Relaxed structures from a DFT study of these cases:
- pentakis(dimethylamido)tantalum adsorbed on a full inhibitor layer of bis(dimethylamino)dimethylsilane (bound by SiMe2(NMe2)2 + H* → SiC4H12N* + C2H7N; 0.7 per nm²) on methylated amorphous SiO2 (a model of SiOCH), with 2.8 Si-CH3 and 1.4 OH per nm²
- the reaction O-H* + Ta(NMe2)5 → O-Ta(NMe2)4* + HNMe2 (Ta(NMe2)5 = pentakis(dimethylamido)tantalum) at a full inhibitor layer of bis(dimethylamino)dimethylsilane (bound by SiMe2(NMe2)2 + H* → SiC4H12N* + C2H7N; 0.7 per nm²) on methylated amorphous SiO2 (a model of SiOCH), with 2.8 Si-CH3 and 1.4 OH per nm²
- the reaction O-[C4H12NSi]* + Ta(NMe2)5 → O-Ta(NMe2)4* + [C4H12NSi]NMe2 (Ta(NMe2)5 = pentakis(dimethylamido)tantalum) at a full inhibitor layer of bis(dimethylamino)dimethylsilane (bound by SiMe2(NMe2)2 + H* → SiC4H12N* + C2H7N; 0.7 per nm²) on methylated amorphous SiO2 (a model of SiOCH), with 2.8 Si-CH3 and 1.4 OH per nm²

They can include metastable forms and reference structures, such as a clean host or a free molecule. Learned potentials proposed many of the starting structures, and made any amorphous part.

A slab (C8H31NO56Si30), relaxed in r2SCAN+rVV10 with the first 34 atoms held:
126
Lattice="12.0481 0 0 -0.1842 12.0409 0 0 0 27.5" pbc="T T F"
H 6.495 8.504 6
H 1.397 2.37 6.221
H 5.891 4.253 6.189
H 11.44 11.547 6.235
O 0.269 11.591 6.618
O 0.771 2.226 6.933
O 8.161 3.645 7.092
H 10.633 4.226 7.212
Si 6.606 3.958 7.436
Si 6.571 8.685 7.449
Si 0.771 0.764 7.654
O 7.192 10.182 7.743
H 2.94 4.14 7.884
Si 9.444 3.98 8.027
O 5.941 2.668 8.148
O 7.549 7.546 8.092
O 5.076 8.57 8.086
O 2.237 0.405 8.21
O 6.488 5.182 8.481
O 9.145 0.083 8.704
O 11.695 0.874 8.784
O 9.067 5.368 8.81
O 3.884 10.753 8.875
O 9.703 2.679 8.951
Si 7.654 6.183 8.968
Si 7.948 10.878 9
Si 3.326 0.06 9.347
Si 10.2 1.178 9.301
Si 4.285 9.267 9.312
O 8.806 9.659 9.647
O 2.968 8.441 9.835
O 6.863 11.426 10.101
O 5.329 9.28 10.562
O 2.308 11.819 10.685
Si 3.017 4.301 9.331
O 3.011 5.895 9.472
O 4.473 1.164 9.663
Si 5.368 2.514 9.67
O 4.385 3.746 9.99
O 1.803 3.605 10.153
O 7.304 6.464 10.516
Si 2.847 7.025 10.584
O 6.538 2.624 10.811
O 10.326 1.088 10.904
Si 9.203 9.48 11.212
O 1.407 6.793 11.298
O 11.73 3.261 11.543
O 10.682 10.029 11.469
O 4.134 7.034 11.586
Si 1.3 3.32 11.668
O 9.019 7.967 11.72
Si 7.094 11.467 11.714
Si 10.47 2.332 11.93
O 9.044 3.155 11.871
Si 4.969 8.402 11.918
Si 7.583 2.411 12.037
Si 7.674 7.091 11.952
Si 2.004 0.3 12.129
O 7.937 0.845 12.067
O 8.175 10.349 12.095
O 1.973 1.934 12.21
O 0.311 11.847 12.333
O 6.409 7.965 12.517
O 1.683 4.577 12.652
O 5.863 11.268 12.741
Si 1.155 6.125 12.764
Si 11.43 10.615 12.774
O 3.977 9.252 12.867
O 7.997 5.96 13.033
O 0.283 9.372 13.273
O 2.736 11.621 13.257
O 10.766 1.822 13.421
O 11.696 6.127 13.373
O 7.08 2.759 13.539
O 1.925 7.18 13.749
H 9.235 3.894 13.761
O 10.383 11.243 13.859
Si 3.356 10.285 13.953
Si 1.13 8.494 14.342
Si 5.967 11.246 14.407
Si 10.33 0.696 14.502
O 9.171 4.289 14.641
Si 8.497 5.779 14.575
H 7.063 9.113 14.693
H 8.277 10.383 14.719
O 6.235 0.725 14.928
O 8.79 1.028 14.859
Si 7.382 1.868 14.91
Si 11.289 6.509 14.945
O 9.696 6.829 14.947
O 2.264 9.51 14.88
O 4.529 10.723 14.948
C 7.272 10.124 15.043
H 1.361 2.737 15.092
H 2.348 1.273 15.204
H 6.232 5.452 15.448
O 0.044 7.889 15.375
C 7.096 6.055 15.73
H 6.8 7.106 15.69
O 11.218 0.806 15.818
C 1.78 2.004 15.784
H 11.372 4.229 15.893
H 0.85 5.102 16.12
C 11.81 5.199 16.122
H 7.24 10.124 16.136
H 2.497 2.528 16.422
C 7.189 2.783 16.488
H 6.235 3.311 16.512
H 7.993 3.485 16.686
Si 0.44 1.192 16.787
H 7.36 5.826 16.763
H 1.311 10.986 16.801
H 11.512 5.478 17.136
H 7.169 2.038 17.287
H 9.841 1.989 17.462
C 0.884 11.658 17.548
N 11.85 2.284 17.949
H 0.078 11.128 18.061
C 10.447 2.47 18.227
H 10.188 3.539 18.24
H 1.667 11.865 18.283
H 1.715 2.71 18.701
C 0.665 2.896 18.932
H 0.523 3.985 18.963
H 10.16 2.054 19.205
H 0.474 2.509 19.944

A slab (C18H61N6O56Si30Ta), relaxed in r2SCAN+rVV10 with the first 34 atoms held:
172
Lattice="12.0481 0 0 -0.1842 12.0409 0 0 0 30" pbc="T T F"
H 6.495 8.504 6
H 1.397 2.37 6.221
H 5.891 4.253 6.189
H 11.44 11.547 6.236
O 0.269 11.591 6.618
O 0.771 2.226 6.933
O 8.161 3.645 7.092
H 10.633 4.226 7.212
Si 6.606 3.958 7.436
Si 6.571 8.685 7.449
Si 0.771 0.764 7.654
O 7.192 10.182 7.744
H 2.94 4.14 7.884
Si 9.444 3.98 8.027
O 5.941 2.668 8.148
O 7.549 7.546 8.092
O 5.076 8.57 8.086
O 2.237 0.405 8.21
O 6.488 5.182 8.481
O 9.145 0.083 8.704
O 11.695 0.874 8.784
O 9.067 5.368 8.81
O 3.884 10.753 8.875
O 9.703 2.679 8.951
Si 7.654 6.183 8.968
Si 7.948 10.878 9.001
Si 3.326 0.06 9.346
Si 10.2 1.178 9.301
Si 4.285 9.267 9.312
O 8.806 9.659 9.647
O 2.968 8.441 9.835
O 6.863 11.426 10.101
O 5.329 9.28 10.562
O 2.308 11.819 10.685
Si 3.003 4.288 9.335
O 3.033 5.886 9.451
O 4.482 1.157 9.666
Si 5.368 2.515 9.665
O 4.365 3.726 9.998
O 1.78 3.612 10.17
O 7.312 6.476 10.515
Si 2.869 7.015 10.563
O 6.573 2.669 10.76
O 10.32 1.069 10.914
Si 9.209 9.497 11.212
O 1.423 6.775 11.258
O 10.689 10.042 11.472
O 4.152 7.023 11.569
O 11.751 3.171 11.651
Si 1.316 3.295 11.696
O 9.022 7.987 11.732
Si 7.081 11.474 11.707
O 9.083 3.119 11.934
Si 4.978 8.396 11.913
O 7.887 0.866 12.044
Si 10.484 2.243 12.027
Si 7.584 2.438 12.007
Si 7.68 7.104 11.951
Si 2.01 0.293 12.136
O 8.185 10.378 12.088
O 2.032 1.927 12.227
O 0.304 11.873 12.342
O 6.417 7.974 12.524
O 1.691 4.572 12.658
Si 1.162 6.119 12.719
O 5.835 11.253 12.709
Si 11.432 10.629 12.782
O 3.977 9.235 12.857
O 8.007 5.963 13.023
O 0.323 9.393 13.246
O 11.686 6.167 13.277
O 2.727 11.597 13.262
O 10.742 1.721 13.536
O 7.011 2.83 13.471
O 1.929 7.162 13.716
H 9.215 3.876 13.753
Si 3.358 10.263 13.946
O 10.382 11.19 13.895
Si 1.148 8.486 14.302
H 8.161 10.234 14.411
Si 5.92 11.301 14.371
Si 10.191 0.601 14.609
O 9.192 4.297 14.625
Si 8.525 5.787 14.555
O 8.611 0.977 14.706
O 6.065 0.81 14.817
Si 7.269 1.898 14.817
Si 11.318 6.511 14.861
O 9.732 6.829 14.923
O 2.295 9.458 14.871
O 4.524 10.707 14.945
H 3.043 3.833 15.049
C 7.281 10.28 15.048
H 4.744 4.259 15.127
H 6.906 9.264 15.186
O 0.049 7.891 15.328
H 2.431 1.461 15.529
H 3.515 5.485 15.466
H 11.596 4.196 15.595
C 3.768 4.425 15.607
H 6.297 5.51 15.557
H 6.871 7.172 15.64
C 7.172 6.127 15.744
H 0.986 5.184 15.939
C 11.94 5.169 15.941
H 1.318 2.758 15.962
H 7.591 10.678 16.013
O 10.773 0.57 16.094
H 0.119 10.825 16.051
C 1.931 1.952 16.37
C 7.126 2.793 16.401
H 6.118 3.192 16.527
H 7.857 3.58 16.536
H 8.75 8.872 16.724
H 1.722 11.218 16.688
H 1.254 1.228 16.824
H 7.493 5.977 16.777
H 10.42 9.425 16.762
H 4.921 1.01 16.919
C 0.757 10.761 16.933
N 3.742 4.076 17.014
H 11.612 5.312 16.971
H 9.831 3.593 17.15
H 7.277 2.039 17.174
H 0.947 9.703 17.153
H 11.365 2.746 17.311
C 9.517 9.318 17.364
Si 3.163 2.565 17.63
H 5.542 4.979 17.73
H 4.12 6.029 17.697
C 4.487 1.265 17.888
C 10.474 3.054 17.857
C 4.454 4.998 17.874
H 7.019 10.121 17.939
N 9.074 10.601 17.891
Ta 10.503 0.075 18.066
N 0.138 11.399 18.081
H 9.728 8.611 18.179
H 4.098 0.338 18.316
N 9.795 1.912 18.433
H 1.241 4.386 18.409
H 5.293 1.622 18.535
H 10.785 3.76 18.639
C 7.808 10.508 18.594
H 8.021 2.941 18.902
H 4.256 4.753 18.92
H 1.995 11.953 18.893
H 7.493 11.486 18.959
N 2.485 2.892 19.186
C 1.088 11.41 19.176
C 8.788 2.328 19.387
C 1.567 3.992 19.372
H 1.39 10.385 19.438
H 7.885 9.831 19.456
H 8.304 1.464 19.844
H 0.677 3.675 19.933
H 2.027 4.821 19.934
H 10.101 9.824 20.03
H 0.673 11.889 20.057
N 10.317 11.921 20.097
H 9.22 2.939 20.192
H 3.621 1.513 20.287
C 2.936 2.344 20.443
H 11.024 1.848 20.627
C 10.314 10.619 20.742
H 2.089 1.973 21.038
C 10.829 0.883 21.091
H 3.453 3.1 21.056
H 11.289 10.4 21.202
H 9.567 10.577 21.548
H 11.731 0.598 21.654
H 10.026 1.001 21.833

A slab (C12H43N4O56Si29Ta), relaxed in r2SCAN+rVV10 with the first 34 atoms held:
145
Lattice="12.0481 0 0 -0.1842 12.0409 0 0 0 30" pbc="T T F"
H 6.495 8.504 6
H 1.397 2.37 6.221
H 5.891 4.253 6.189
H 11.44 11.547 6.235
O 0.269 11.591 6.618
O 0.771 2.226 6.933
O 8.161 3.645 7.092
H 10.633 4.226 7.212
Si 6.606 3.958 7.436
Si 6.571 8.685 7.449
Si 0.771 0.764 7.654
O 7.192 10.182 7.744
H 2.94 4.14 7.884
Si 9.444 3.98 8.027
O 5.941 2.668 8.148
O 7.549 7.546 8.092
O 5.076 8.57 8.086
O 2.237 0.405 8.21
O 6.488 5.182 8.481
O 9.145 0.083 8.704
O 11.695 0.874 8.784
O 9.067 5.368 8.81
O 3.884 10.753 8.875
O 9.703 2.679 8.951
Si 7.654 6.183 8.968
Si 7.948 10.878 9.001
Si 3.326 0.06 9.346
Si 10.2 1.178 9.301
Si 4.285 9.267 9.312
O 8.806 9.659 9.647
O 2.968 8.441 9.835
O 6.863 11.426 10.101
O 5.329 9.28 10.562
O 2.308 11.819 10.685
Si 3.015 4.301 9.329
O 3.017 5.895 9.473
O 4.475 1.162 9.664
Si 5.368 2.514 9.672
O 4.379 3.74 9.992
O 1.79 3.613 10.14
O 7.303 6.465 10.515
Si 2.846 7.026 10.582
O 6.534 2.628 10.819
O 10.325 1.085 10.904
Si 9.198 9.483 11.214
O 1.403 6.799 11.293
O 10.674 10.034 11.478
O 11.727 3.254 11.553
O 4.127 7.038 11.591
Si 1.298 3.321 11.657
O 9.017 7.968 11.723
Si 7.089 11.47 11.715
Si 10.469 2.321 11.94
O 9.046 3.153 11.879
Si 7.672 7.092 11.95
Si 4.967 8.404 11.92
Si 7.584 2.411 12.043
Si 2 0.302 12.124
O 7.937 0.846 12.062
O 8.163 10.345 12.098
O 1.982 1.936 12.185
O 0.306 11.853 12.326
O 6.406 7.964 12.518
O 1.69 4.579 12.636
O 5.854 11.288 12.744
Si 1.156 6.123 12.754
Si 11.433 10.618 12.778
O 3.986 9.255 12.88
O 7.993 5.958 13.03
O 0.296 9.371 13.258
O 2.724 11.617 13.254
O 10.761 1.807 13.428
O 11.696 6.119 13.363
O 7.089 2.75 13.553
O 1.925 7.176 13.744
H 9.239 3.889 13.759
O 10.407 11.232 13.883
Si 3.346 10.289 13.955
Si 1.131 8.493 14.333
Si 5.951 11.259 14.409
Si 10.356 0.689 14.538
O 9.181 4.292 14.636
Si 8.496 5.776 14.569
H 7.021 9.109 14.648
H 0.942 1.792 14.664
H 8.246 10.369 14.717
O 8.792 0.99 14.849
H 2.706 1.73 14.888
Si 7.406 1.853 14.919
Si 11.285 6.5 14.929
O 9.694 6.83 14.941
O 2.259 9.508 14.886
O 6.236 0.73 14.954
C 7.237 10.108 15.028
O 4.509 10.748 14.954
H 1.843 3.255 15.072
C 1.769 2.174 15.254
H 6.228 5.46 15.434
O 0.036 7.884 15.357
C 7.098 6.049 15.728
H 6.814 7.103 15.704
O 11.244 0.841 15.845
H 11.433 4.206 15.855
C 11.804 5.196 16.119
H 7.197 10.079 16.12
H 0.847 5.159 16.176
H 9.928 9.859 16.381
C 7.282 2.759 16.512
H 6.384 3.375 16.563
N 1.577 1.893 16.664
H 8.154 3.376 16.712
H 7.359 5.799 16.757
H 9.354 11.463 16.888
H 3.656 2.121 17.02
H 11.435 5.451 17.116
H 2.811 11.647 17.064
C 9.877 10.566 17.219
H 7.202 1.997 17.292
H 2.687 3.58 17.25
C 2.687 2.489 17.39
Ta 0.207 0.659 17.549
H 11.705 8.831 17.603
N 11.196 10.873 17.751
H 9.26 10.095 17.999
C 2.76 11.493 18.143
C 11.743 9.654 18.325
H 2.842 10.413 18.329
H 2.623 2.281 18.458
H 0.392 3.456 18.579
H 0.728 9.793 18.63
H 3.642 11.968 18.597
N 1.533 12.037 18.689
N 11.265 1.733 18.86
H 10.736 3.773 18.934
C 11.586 3.118 19.163
H 11.159 9.345 19.205
H 9.892 0.239 19.402
H 9.222 1.886 19.36
C 10.106 1.285 19.612
C 1.496 11.901 20.13
H 11.818 3.233 20.231
H 1.563 10.849 20.445
H 0.757 0.276 20.534
H 2.531 0.385 20.589
H 10.282 1.397 20.691
